Relaxed surfaces of Li2SrZn2Si2 (R-3m)

Miller indices refer to the conventional cell with roughly a = 4.2 Å, c = 25.4 Å. A slab's termination, or an adsorbate's site, needn't be the most stable one. Unless it was free, the lattice is the bulk crystal's, which may come from another functional.

A (0001) slab (4 Li, 4 Si, 2 Sr and 4 Zn atoms), relaxed in PBEsol:
14
Lattice="4.1918 0 0 -2.0959 3.6302 0 0 0 30.8759" pbc="T T F"
Li 0 0 7.757
Zn 0 2.42 8.934
Si 2.096 1.21 8.994
Sr 0 0 11.289
Si 0 2.42 13.411
Zn 2.096 1.21 13.727
Li 0 0 14.809
Li 0 2.42 16.066
Zn 2.096 1.21 17.149
Si 0 0 17.464
Sr 0 2.42 19.587
Zn 0 0 21.942
Si 2.096 1.21 21.882
Li 0 2.42 23.119
